Relaxed surfaces of Ni3AsTe2 (P63/mmc)

Miller indices refer to the conventional cell with roughly a = 3.9 Å, c = 17.0 Å. A slab's termination, or an adsorbate's site, needn't be the most stable one. Unless it was free, the lattice is the bulk crystal's, which may come from another functional.

A (0001) slab (2 As, 6 Ni and 4 Te atoms), relaxed in r2SCAN:
12
Lattice="3.9118 0 0 -1.9559 3.3877 0 0 0 28.0098" pbc="T T F"
Te 1.956 1.129 7.145
Ni 0 0 8.359
Ni 1.956 1.129 9.77
As 0 2.258 9.78
Ni 0 0 11.192
Te 1.956 1.129 12.412
Te 0 2.258 15.598
Ni 0 0 16.818
As 1.956 1.129 18.23
Ni 0 2.258 18.24
Ni 0 0 19.65
Te 0 2.258 20.864

A (0001) slab with O added as an adsorbate (6 As, 18 Ni, 1 O and 12 Te atoms), relaxed in r2SCAN with the first 18 atoms held:
37
Lattice="0 6.7754 0 -5.8676 3.3877 0 0 0 28.0098" pbc="T T F"
Te -1.956 1.129 5.895
Te -3.912 4.517 5.895
Te 0 4.517 5.895
Ni 0 0 7.109
Ni -1.956 3.388 7.109
Ni -3.912 6.775 7.109
Ni -1.956 1.129 8.52
As -3.912 2.258 8.53
As 0 2.258 8.53
Ni -3.912 4.517 8.52
Ni 0 4.517 8.52
As -1.956 5.646 8.53
Ni 0 0 9.942
Ni -1.956 3.388 9.942
Ni -3.912 6.775 9.942
Te -1.956 1.129 11.162
Te -3.912 4.517 11.162
Te 0 4.517 11.162
Te -3.916 2.282 14.341
Te 0 2.276 14.336
Te -1.951 5.669 14.341
Ni 0 0.004 15.6
Ni -1.998 3.439 15.585
Ni -3.87 6.827 15.585
Ni 0 2.334 16.85
As -1.917 1.117 16.974
Ni -3.896 2.281 16.969
As -3.951 4.504 16.974
As 0 4.549 16.961
Ni -1.972 5.669 16.969
Ni -1.912 2.886 18.458
Ni -3.955 6.273 18.458
Ni 0 5.971 18.707
Te -2.112 5.11 19.667
Te -3.756 8.498 19.667
Te 0 2.384 19.905
O 0 0.498 20.067

A (0001) slab with O added as an adsorbate (6 As, 18 Ni, 1 O and 12 Te atoms), relaxed in r2SCAN with the first 18 atoms held:
37
Lattice="0 6.7754 0 -5.8676 3.3877 0 0 0 28.0098" pbc="T T F"
Te -1.956 1.129 5.895
Te -3.912 4.517 5.895
Te 0 4.517 5.895
Ni 0 0 7.109
Ni -1.956 3.388 7.109
Ni -3.912 6.775 7.109
Ni -1.956 1.129 8.52
As -3.912 2.258 8.53
As 0 2.258 8.53
Ni -3.912 4.517 8.52
Ni 0 4.517 8.52
As -1.956 5.646 8.53
Ni 0 0 9.942
Ni -1.956 3.388 9.942
Ni -3.912 6.775 9.942
Te -1.956 1.129 11.162
Te -3.912 4.517 11.162
Te 0 4.517 11.162
Te -3.837 2.297 14.405
Te -5.847 5.563 14.402
Te -2.014 5.702 14.402
Ni -1.852 3.445 15.569
Ni -0.004 6.698 15.629
Ni -3.978 6.803 15.629
As -5.833 7.922 16.82
Ni -3.776 2.333 16.946
Ni -0.062 2.211 16.959
Ni -2.025 5.612 16.958
As -3.974 4.571 17.409
As -1.937 7.818 17.415
Ni -4.085 6.904 18.328
Ni -5.84 9.943 18.33
Ni -1.904 3.414 18.4
Te -3.857 2.286 19.656
Te -1.606 5.463 19.879
Te -5.846 6.031 19.876
O -0.387 4.287 21.007

A (0001) slab with O added as an adsorbate (6 As, 18 Ni, 1 O and 12 Te atoms), relaxed in r2SCAN with the first 18 atoms held:
37
Lattice="0 6.7754 0 -5.8676 3.3877 0 0 0 28.0098" pbc="T T F"
Te -1.956 1.129 5.895
Te -3.912 4.517 5.895
Te 0 4.517 5.895
Ni 0 0 7.109
Ni -1.956 3.388 7.109
Ni -3.912 6.775 7.109
Ni -1.956 1.129 8.52
As -3.912 2.258 8.53
As 0 2.258 8.53
Ni -3.912 4.517 8.52
Ni 0 4.517 8.52
As -1.956 5.646 8.53
Ni 0 0 9.942
Ni -1.956 3.388 9.942
Ni -3.912 6.775 9.942
Te -1.956 1.129 11.162
Te -3.912 4.517 11.162
Te 0 4.517 11.162
Te -0.003 2.191 14.414
Te -3.855 2.294 14.414
Te -2.033 5.691 14.385
Ni -1.894 3.455 15.594
Ni -0.028 6.688 15.594
Ni -3.967 6.807 15.638
As -0.016 4.526 16.879
Ni -1.981 5.661 16.918
Ni -0.075 2.181 16.988
Ni -3.882 2.362 16.988
As -3.902 4.601 17.347
As -2.023 7.854 17.347
Ni -4.149 6.912 18.266
Ni -1.989 3.502 18.441
Ni -0.115 6.747 18.441
Te -0.001 2.313 19.661
Te -3.959 9.008 19.661
Te -1.589 5.434 20.044
O -0.248 4.66 21.109

A (0001) slab (6 As, 18 Ni and 12 Te atoms), relaxed in r2SCAN with the first 18 atoms held:
36
Lattice="0 6.7754 0 -5.8676 3.3877 0 0 0 28.0098" pbc="T T F"
Te -1.956 1.129 5.895
Te -3.912 4.517 5.895
Te 0 4.517 5.895
Ni 0 0 7.109
Ni -1.956 3.388 7.109
Ni -3.912 6.775 7.109
Ni -1.956 1.129 8.52
As -3.912 2.258 8.53
As 0 2.258 8.53
Ni -3.912 4.517 8.52
Ni 0 4.517 8.52
As -1.956 5.646 8.53
Ni 0 0 9.942
Ni -1.956 3.388 9.942
Ni -3.912 6.775 9.942
Te -1.956 1.129 11.162
Te -3.912 4.517 11.162
Te 0 4.517 11.162
Te -3.913 2.292 14.371
Te 0 2.297 14.372
Te -1.954 5.68 14.371
Ni 0 0.049 15.615
Ni -1.96 3.438 15.618
Ni -3.908 6.825 15.618
Ni 0 2.315 16.95
As -1.957 1.148 16.994
Ni -3.914 2.315 16.953
As -3.911 4.536 16.994
As 0 4.534 17.006
Ni -1.954 5.703 16.953
Ni -1.953 2.855 18.548
Ni -3.915 6.243 18.548
Ni 0 6.235 18.557
Te 0 1.786 19.669
Te -1.961 5.176 19.672
Te -3.907 8.564 19.672

A (0001) slab with OH added as an adsorbate (6 As, 1 H, 18 Ni, 1 O and 12 Te atoms), relaxed in r2SCAN with the first 18 atoms held:
38
Lattice="0 6.7754 0 -5.8676 3.3877 0 0 0 28.0098" pbc="T T F"
Te -1.956 1.129 5.895
Te -3.912 4.517 5.895
Te 0 4.517 5.895
Ni 0 0 7.109
Ni -1.956 3.388 7.109
Ni -3.912 6.775 7.109
Ni -1.956 1.129 8.52
As -3.912 2.258 8.53
As 0 2.258 8.53
Ni -3.912 4.517 8.52
Ni 0 4.517 8.52
As -1.956 5.646 8.53
Ni 0 0 9.942
Ni -1.956 3.388 9.942
Ni -3.912 6.775 9.942
Te -1.956 1.129 11.162
Te -3.912 4.517 11.162
Te 0 4.517 11.162
Te -3.85 2.281 14.383
Te -5.866 5.592 14.382
Te -1.989 5.687 14.355
Ni -1.896 3.443 15.57
Ni -3.951 6.79 15.594
Ni -5.859 10.099 15.579
Ni -1.934 5.642 16.894
As -5.844 7.905 16.858
Ni -0.078 2.194 16.995
Ni -3.873 2.364 16.991
As -3.884 4.608 17.191
As -2.01 7.841 17.264
Ni -4.07 6.866 18.234
Ni -1.978 3.488 18.472
Ni -0.126 6.729 18.464
Te -5.832 5.676 19.61
Te -3.944 8.993 19.61
Te -1.794 5.525 19.908
O -0.69 4.773 21.463
H -0.675 5.445 22.155

A (0001) slab with OH added as an adsorbate (6 As, 1 H, 18 Ni, 1 O and 12 Te atoms), relaxed in r2SCAN with the first 18 atoms held:
38
Lattice="0 6.7754 0 -5.8676 3.3877 0 0 0 28.0098" pbc="T T F"
Te -1.956 1.129 5.895
Te -3.912 4.517 5.895
Te 0 4.517 5.895
Ni 0 0 7.109
Ni -1.956 3.388 7.109
Ni -3.912 6.775 7.109
Ni -1.956 1.129 8.52
As -3.912 2.258 8.53
As 0 2.258 8.53
Ni -3.912 4.517 8.52
Ni 0 4.517 8.52
As -1.956 5.646 8.53
Ni 0 0 9.942
Ni -1.956 3.388 9.942
Ni -3.912 6.775 9.942
Te -1.956 1.129 11.162
Te -3.912 4.517 11.162
Te 0 4.517 11.162
Te 0 2.294 14.373
Te -1.936 5.609 14.393
Te -3.931 8.997 14.393
Ni 0 0.032 15.561
Ni -1.984 3.366 15.614
Ni -3.884 6.754 15.614
Ni 0 2.195 16.892
As -3.903 4.515 17.027
Ni -1.896 5.629 17.019
As -1.965 7.902 17.027
Ni -3.972 9.017 17.019
As 0 4.382 17.256
Ni 0 0.016 18.433
Ni -1.921 3.203 18.43
Ni -3.947 6.591 18.43
Te -1.949 5.528 19.623
Te -3.919 8.916 19.623
Te 0 2.055 19.864
O 0 0.98 21.639
H 0 1.615 22.367

A (0001) slab with OH added as an adsorbate (6 As, 1 H, 18 Ni, 1 O and 12 Te atoms), relaxed in r2SCAN with the first 18 atoms held:
38
Lattice="0 6.7754 0 -5.8676 3.3877 0 0 0 28.0098" pbc="T T F"
Te -1.956 1.129 5.895
Te -3.912 4.517 5.895
Te 0 4.517 5.895
Ni 0 0 7.109
Ni -1.956 3.388 7.109
Ni -3.912 6.775 7.109
Ni -1.956 1.129 8.52
As -3.912 2.258 8.53
As 0 2.258 8.53
Ni -3.912 4.517 8.52
Ni 0 4.517 8.52
As -1.956 5.646 8.53
Ni 0 0 9.942
Ni -1.956 3.388 9.942
Ni -3.912 6.775 9.942
Te -1.956 1.129 11.162
Te -3.912 4.517 11.162
Te 0 4.517 11.162
Te -3.916 2.283 14.332
Te 0 2.293 14.296
Te -1.958 5.671 14.324
Ni -2.059 3.474 15.594
Ni -0.007 6.758 15.587
Ni -3.811 6.851 15.596
Ni -0.006 2.347 16.735
As -1.893 1.118 16.957
Ni -3.887 2.277 17.043
As -3.978 4.513 16.952
As 0 4.564 16.964
Ni -1.982 5.661 17.056
Ni -1.82 2.951 18.409
Ni -4.057 6.346 18.409
Ni -0.011 5.921 18.78
Te -2.217 5.15 19.662
Te -3.666 8.549 19.664
Te -0.005 2.681 19.995
O -0.089 0.591 20.176
H -5.347 3.731 20.887

A (0001) slab (6 As, 18 Ni and 12 Te atoms), relaxed in r2SCAN with the first 18 atoms held:
36
Lattice="0 6.7754 0 -5.8676 3.3877 0 0 0 28.0098" pbc="T T F"
Te -1.956 1.129 5.895
Te -3.912 4.517 5.895
Te 0 4.517 5.895
Ni 0 0 7.109
Ni -1.956 3.388 7.109
Ni -3.912 6.775 7.109
Ni -1.956 1.129 8.52
As -3.912 2.258 8.53
As 0 2.258 8.53
Ni -3.912 4.517 8.52
Ni 0 4.517 8.52
As -1.956 5.646 8.53
Ni 0 0 9.942
Ni -1.956 3.388 9.942
Ni -3.912 6.775 9.942
Te -1.956 1.129 11.162
Te -3.912 4.517 11.162
Te 0 4.517 11.162
Te -5.865 5.645 14.338
Te -1.955 5.644 14.338
Te -3.909 9.03 14.339
Ni -1.954 3.386 15.563
Ni -3.91 6.773 15.564
Ni -5.866 10.161 15.561
As -3.91 4.513 16.968
Ni -5.866 5.642 16.981
Ni -1.954 5.642 16.98
As -5.866 7.901 16.965
As -1.954 7.901 16.969
Ni -3.91 9.03 16.98
Ni -1.959 3.386 18.381
Ni -3.914 6.772 18.381
Ni -0.003 6.773 18.382
Te -0.001 2.256 19.599
Te -1.957 5.643 19.599
Te -3.913 9.03 19.599
